Relaxed structures from a DFT study of BN adsorbed on Si-terminated tetragonal MoSi2(112)

They can include metastable forms and reference structures, such as a clean host or a free molecule. Learned potentials proposed many of the starting structures, and made any amorphous part.

A slab (BMo24NSi60), relaxed in rev-vdW-DF2 with the first 48 atoms held:
86
Lattice="12.8556 0 0 -3.222 9.6417 0 0 0 22.5" pbc="T T F"
Si 3.178 3.18 6
Si 9.606 3.18 6
Si -0.039 6.394 6
Si 6.389 6.394 6
Si 3.172 9.608 6
Si 9.6 9.608 6
Si 5.609 2.397 6.673
Si 12.036 2.397 6.673
Si 2.392 5.611 6.673
Si 8.82 5.611 6.673
Si -0.825 8.825 6.673
Si 5.603 8.825 6.673
Mo 1.581 1.583 7.321
Mo 8.009 1.583 7.321
Mo 4.793 4.797 7.321
Mo 11.22 4.797 7.321
Mo 1.576 8.011 7.321
Mo 8.004 8.011 7.321
Si 3.982 0.769 7.968
Si 10.41 0.769 7.968
Si 0.765 3.983 7.968
Si 7.193 3.983 7.968
Si 3.977 7.197 7.968
Si 10.404 7.197 7.968
Si 3.196 3.199 8.641
Si 9.624 3.199 8.641
Si -0.02 6.413 8.641
Si 6.407 6.413 8.641
Si 3.191 9.627 8.641
Si 9.619 9.627 8.641
Mo 5.597 2.385 9.289
Mo 12.024 2.385 9.289
Mo 2.38 5.599 9.289
Mo 8.808 5.599 9.289
Mo -0.836 8.813 9.289
Mo 5.591 8.813 9.289
Si 1.57 1.571 9.937
Si 7.997 1.571 9.937
Si 4.781 4.785 9.937
Si 11.209 4.785 9.937
Si 1.564 7.999 9.937
Si 7.992 7.999 9.937
Si 4 0.787 10.609
Si 10.428 0.787 10.609
Si 0.784 4.001 10.609
Si 7.212 4.001 10.609
Si 3.995 7.215 10.609
Si 10.423 7.215 10.609
Mo 3.183 3.19 11.255
Mo 9.616 3.191 11.293
Mo -0.03 6.4 11.265
Mo 6.399 6.412 11.279
Mo 3.182 9.615 11.267
Mo 9.612 9.634 11.316
Si 5.616 2.39 11.853
Si 12.035 2.392 11.883
Si 2.396 5.611 11.855
Si 8.805 5.606 11.89
Si -0.811 8.819 11.866
Si 5.581 8.814 11.873
Si 7.981 8.064 12.377
Si 1.598 1.63 12.674
Si 7.984 1.582 12.713
Si 4.75 4.783 12.678
Si 11.222 4.807 12.711
Si 1.559 8.009 12.726
Mo 4.022 0.817 13.165
Mo 10.448 0.761 13.212
Mo 0.802 4.034 13.174
Mo 7.229 4.006 13.18
Mo 4.036 7.231 13.198
Mo 10.422 7.235 13.175
Si 6.292 0.01 13.869
Si 3.121 3.22 13.867
Si 9.585 3.159 13.89
Si -0.093 6.439 13.874
Si 6.284 6.279 13.98
Si 9.582 9.628 14.044
Si 5.453 2.696 14.332
Si 2.279 5.867 14.341
Si -0.887 9.054 14.344
Si 11.964 2.615 14.378
Si 8.831 5.695 14.42
B 8.35 8.052 14.375
Si 5.348 9.181 14.361
N 7.639 6.945 14.994

A slab (BMo24NSi60), relaxed in rev-vdW-DF2 with the first 48 atoms held:
86
Lattice="12.8556 0 0 -3.222 9.6417 0 0 0 22.5" pbc="T T F"
Si 3.178 3.18 6
Si 9.606 3.18 6
Si -0.039 6.394 6
Si 6.389 6.394 6
Si 3.172 9.608 6
Si 9.6 9.608 6
Si 5.609 2.397 6.673
Si 12.036 2.397 6.673
Si 2.392 5.611 6.673
Si 8.82 5.611 6.673
Si -0.825 8.825 6.673
Si 5.603 8.825 6.673
Mo 1.581 1.583 7.321
Mo 8.009 1.583 7.321
Mo 4.793 4.797 7.321
Mo 11.22 4.797 7.321
Mo 1.576 8.011 7.321
Mo 8.004 8.011 7.321
Si 3.982 0.769 7.968
Si 10.41 0.769 7.968
Si 0.765 3.983 7.968
Si 7.193 3.983 7.968
Si 3.977 7.197 7.968
Si 10.404 7.197 7.968
Si 3.196 3.199 8.641
Si 9.624 3.199 8.641
Si -0.02 6.413 8.641
Si 6.407 6.413 8.641
Si 3.191 9.627 8.641
Si 9.619 9.627 8.641
Mo 5.597 2.385 9.289
Mo 12.024 2.385 9.289
Mo 2.38 5.599 9.289
Mo 8.808 5.599 9.289
Mo -0.836 8.813 9.289
Mo 5.591 8.813 9.289
Si 1.57 1.571 9.937
Si 7.997 1.571 9.937
Si 4.781 4.785 9.937
Si 11.209 4.785 9.937
Si 1.564 7.999 9.937
Si 7.992 7.999 9.937
Si 4 0.787 10.609
Si 10.428 0.787 10.609
Si 0.784 4.001 10.609
Si 7.212 4.001 10.609
Si 3.995 7.215 10.609
Si 10.423 7.215 10.609
Mo 9.612 9.61 11.249
Mo 3.193 3.181 11.27
Mo 9.613 3.201 11.278
Mo -0.023 6.405 11.256
Mo 6.392 6.398 11.266
Mo 3.181 9.619 11.265
Si 2.393 5.612 11.847
Si 5.601 2.396 11.859
Si 12.035 2.408 11.855
Si 8.8 5.625 11.857
Si -0.825 8.814 11.915
Si 5.609 8.829 11.851
Si 1.601 1.56 12.699
Si 8.005 1.566 12.728
Si 4.809 4.776 12.729
Si 11.244 4.786 12.718
Si 1.61 8.027 12.656
Si 7.997 7.994 12.748
Mo 4.018 0.783 13.21
Mo 10.449 0.815 13.166
Mo 0.817 4.011 13.167
Mo 7.229 4.03 13.2
Mo 4.012 7.237 13.168
Mo 10.432 7.24 13.168
Si 0.058 6.35 13.81
Si 9.634 9.594 13.803
Si 3.209 3.108 13.875
Si 9.667 3.115 13.858
Si 6.43 6.388 13.869
Si 3.206 9.57 13.872
Si -0.54 2.262 14.341
Si 5.817 2.298 14.325
Si 2.69 5.45 14.316
Si 5.773 8.771 14.335
Si 9.129 5.381 14.37
Si -0.589 8.569 14.585
N 9.91 6.515 15.406
B -1.971 7.424 15.477

A slab (BMo24NSi60), relaxed in rev-vdW-DF2 with the first 48 atoms held:
86
Lattice="12.8556 0 0 -3.222 9.6417 0 0 0 22.5" pbc="T T F"
Si 3.178 3.18 6
Si 9.606 3.18 6
Si -0.039 6.394 6
Si 6.389 6.394 6
Si 3.172 9.608 6
Si 9.6 9.608 6
Si 5.609 2.397 6.673
Si 12.036 2.397 6.673
Si 2.392 5.611 6.673
Si 8.82 5.611 6.673
Si -0.825 8.825 6.673
Si 5.603 8.825 6.673
Mo 1.581 1.583 7.321
Mo 8.009 1.583 7.321
Mo 4.793 4.797 7.321
Mo 11.22 4.797 7.321
Mo 1.576 8.011 7.321
Mo 8.004 8.011 7.321
Si 3.982 0.769 7.968
Si 10.41 0.769 7.968
Si 0.765 3.983 7.968
Si 7.193 3.983 7.968
Si 3.977 7.197 7.968
Si 10.404 7.197 7.968
Si 3.196 3.199 8.641
Si 9.624 3.199 8.641
Si -0.02 6.413 8.641
Si 6.407 6.413 8.641
Si 3.191 9.627 8.641
Si 9.619 9.627 8.641
Mo 5.597 2.385 9.289
Mo 12.024 2.385 9.289
Mo 2.38 5.599 9.289
Mo 8.808 5.599 9.289
Mo -0.836 8.813 9.289
Mo 5.591 8.813 9.289
Si 1.57 1.571 9.937
Si 7.997 1.571 9.937
Si 4.781 4.785 9.937
Si 11.209 4.785 9.937
Si 1.564 7.999 9.937
Si 7.992 7.999 9.937
Si 4 0.787 10.609
Si 10.428 0.787 10.609
Si 0.784 4.001 10.609
Si 7.212 4.001 10.609
Si 3.995 7.215 10.609
Si 10.423 7.215 10.609
Mo 6.389 6.403 11.249
Mo 3.205 3.194 11.306
Mo 9.611 3.184 11.265
Mo -0.028 6.415 11.28
Mo 3.176 9.607 11.261
Mo 9.617 9.624 11.288
Si 5.654 2.34 11.855
Si 12.012 2.403 11.884
Si 2.406 5.597 11.86
Si 8.815 5.609 11.851
Si -0.847 8.815 11.865
Si 5.587 8.862 11.857
Si 1.594 1.635 12.424
Si 4.811 4.874 12.629
Si 11.2 4.761 12.718
Si 1.579 8.004 12.702
Si 7.968 7.965 12.655
Si 7.995 1.569 12.845
Mo 0.793 4.065 13.149
Mo 3.981 0.769 13.19
Mo 10.488 0.809 13.211
Mo 7.227 4.038 13.17
Mo 4.01 7.238 13.176
Mo 10.429 7.234 13.183
Si 6.398 0.006 13.885
Si 9.633 3.142 13.877
Si -0.058 6.336 13.876
Si 6.43 6.38 13.857
Si 9.452 9.378 14.019
Si 5.298 2.84 14.229
Si 2.918 3.016 14.189
Si 9.06 5.479 14.34
Si 2.374 5.773 14.327
Si -0.579 8.65 14.324
Si 5.819 8.737 14.332
Si -0.459 2.296 14.409
B 2.139 1.099 14.681
N 0.73 0.991 14.953

A slab (BMo24NSi60), relaxed in rev-vdW-DF2 with the first 48 atoms held:
86
Lattice="12.8556 0 0 -3.222 9.6417 0 0 0 22.5" pbc="T T F"
Si 3.178 3.18 6
Si 9.606 3.18 6
Si -0.039 6.394 6
Si 6.389 6.394 6
Si 3.172 9.608 6
Si 9.6 9.608 6
Si 5.609 2.397 6.673
Si 12.036 2.397 6.673
Si 2.392 5.611 6.673
Si 8.82 5.611 6.673
Si -0.825 8.825 6.673
Si 5.603 8.825 6.673
Mo 1.581 1.583 7.321
Mo 8.009 1.583 7.321
Mo 4.793 4.797 7.321
Mo 11.22 4.797 7.321
Mo 1.576 8.011 7.321
Mo 8.004 8.011 7.321
Si 3.982 0.769 7.968
Si 10.41 0.769 7.968
Si 0.765 3.983 7.968
Si 7.193 3.983 7.968
Si 3.977 7.197 7.968
Si 10.404 7.197 7.968
Si 3.196 3.199 8.641
Si 9.624 3.199 8.641
Si -0.02 6.413 8.641
Si 6.407 6.413 8.641
Si 3.191 9.627 8.641
Si 9.619 9.627 8.641
Mo 5.597 2.385 9.289
Mo 12.024 2.385 9.289
Mo 2.38 5.599 9.289
Mo 8.808 5.599 9.289
Mo -0.836 8.813 9.289
Mo 5.591 8.813 9.289
Si 1.57 1.571 9.937
Si 7.997 1.571 9.937
Si 4.781 4.785 9.937
Si 11.209 4.785 9.937
Si 1.564 7.999 9.937
Si 7.992 7.999 9.937
Si 4 0.787 10.609
Si 10.428 0.787 10.609
Si 0.784 4.001 10.609
Si 7.212 4.001 10.609
Si 3.995 7.215 10.609
Si 10.423 7.215 10.609
Mo 3.192 3.19 11.283
Mo 9.613 3.183 11.265
Mo -0.033 6.41 11.253
Mo 6.402 6.406 11.265
Mo 3.192 9.614 11.261
Mo 9.607 9.627 11.271
Si 5.608 2.414 11.848
Si 8.821 5.613 11.845
Si 12.014 2.414 11.867
Si 2.412 5.589 11.933
Si -0.831 8.838 11.855
Si 5.606 8.828 11.858
Si 1.592 8.005 12.646
Si 1.611 1.582 12.661
Si 8.029 1.563 12.727
Si 11.217 4.777 12.73
Si 8.005 7.991 12.718
Si 4.763 4.772 12.823
Mo 0.773 4.053 13.122
Mo 4.036 0.78 13.159
Mo 10.465 0.819 13.215
Mo 7.239 4.015 13.157
Mo -2.397 7.244 13.177
Mo 4.006 7.219 13.188
Si -0.02 6.39 13.836
Si 9.663 9.543 13.836
Si 9.65 3.159 13.874
Si 6.422 6.35 13.863
Si 3.207 9.543 13.865
Si 3.275 3.078 13.956
Si 5.882 2.249 14.309
Si 9.034 5.508 14.316
Si -0.605 8.744 14.344
Si 5.801 8.727 14.321
Si -0.379 2.188 14.398
Si 2.278 5.796 14.577
B 1.815 3.88 15.171
N 0.54 3.311 15.312

A slab (BMo24NSi60), relaxed in rev-vdW-DF2 with the first 48 atoms held:
86
Lattice="12.8556 0 0 -3.222 9.6417 0 0 0 22.5" pbc="T T F"
Si 3.178 3.18 6
Si 9.606 3.18 6
Si -0.039 6.394 6
Si 6.389 6.394 6
Si 3.172 9.608 6
Si 9.6 9.608 6
Si 5.609 2.397 6.673
Si 12.036 2.397 6.673
Si 2.392 5.611 6.673
Si 8.82 5.611 6.673
Si -0.825 8.825 6.673
Si 5.603 8.825 6.673
Mo 1.581 1.583 7.321
Mo 8.009 1.583 7.321
Mo 4.793 4.797 7.321
Mo 11.22 4.797 7.321
Mo 1.576 8.011 7.321
Mo 8.004 8.011 7.321
Si 3.982 0.769 7.968
Si 10.41 0.769 7.968
Si 0.765 3.983 7.968
Si 7.193 3.983 7.968
Si 3.977 7.197 7.968
Si 10.404 7.197 7.968
Si 3.196 3.199 8.641
Si 9.624 3.199 8.641
Si -0.02 6.413 8.641
Si 6.407 6.413 8.641
Si 3.191 9.627 8.641
Si 9.619 9.627 8.641
Mo 5.597 2.385 9.289
Mo 12.024 2.385 9.289
Mo 2.38 5.599 9.289
Mo 8.808 5.599 9.289
Mo -0.836 8.813 9.289
Mo 5.591 8.813 9.289
Si 1.57 1.571 9.937
Si 7.997 1.571 9.937
Si 4.781 4.785 9.937
Si 11.209 4.785 9.937
Si 1.564 7.999 9.937
Si 7.992 7.999 9.937
Si 4 0.787 10.609
Si 10.428 0.787 10.609
Si 0.784 4.001 10.609
Si 7.212 4.001 10.609
Si 3.995 7.215 10.609
Si 10.423 7.215 10.609
Mo 3.182 3.187 11.343
Mo 9.615 3.194 11.286
Mo -0.035 6.407 11.253
Mo 6.395 6.405 11.266
Mo 3.192 9.612 11.264
Mo 9.617 9.617 11.262
Si 2.346 5.633 11.849
Si 5.605 8.821 11.846
Si 5.605 2.395 11.868
Si 12.054 2.384 11.859
Si 8.831 5.611 11.855
Si -0.82 8.829 11.858
Si 1.592 1.539 12.642
Si 4.839 4.802 12.634
Si 8.012 1.564 12.694
Si 11.195 4.822 12.699
Si 1.582 7.977 12.734
Si 8.002 8.018 12.709
Mo 4.08 0.767 13.138
Mo 10.459 0.797 13.172
Mo 0.757 4.044 13.16
Mo 7.217 4.036 13.18
Mo -2.406 7.248 13.168
Mo 4.026 7.237 13.173
Si 12.844 0.008 13.877
Si 9.478 3.232 13.879
Si 0 6.348 13.867
Si 6.367 6.422 13.863
Si 3.205 9.589 13.867
Si 3.151 2.964 14.178
Si 5.785 2.319 14.346
Si 11.698 2.707 14.314
Si 2.782 5.357 14.253
Si 8.728 5.878 14.34
Si -0.509 8.662 14.333
Si 5.655 8.913 14.333
B 1.298 2.291 14.681
N 0.249 3.023 15.24
